Relaxed crystal structures

BaCa(O2)2 (P-1), relaxed in r2SCAN:
{"group": "P-1", "cell": {"a": 3.963, "b": 4.114, "c": 5.643, "alpha": 88.51, "beta": 87.45, "gamma": 80.05}, "sites": [["Ba", "1a", 0, 0, 0], ["Ca", "1h", 0.5, 0.5, 0.5], ["O", "2i", 0.0641, 0.1594, 0.4968], ["O", "2i", 0.4251, 0.4318, 0.8997]]}

BaCa2I6 (P-31m), relaxed in r2SCAN:
{"group": "P-31m", "cell": {"a": 8.017, "c": 7.48}, "sites": [["Ba", "1a", 0, 0, 0], ["Ca", "2d", "1/3", "2/3", 0.5], ["I", "6k", 0.358, 0, 0.2607]]}
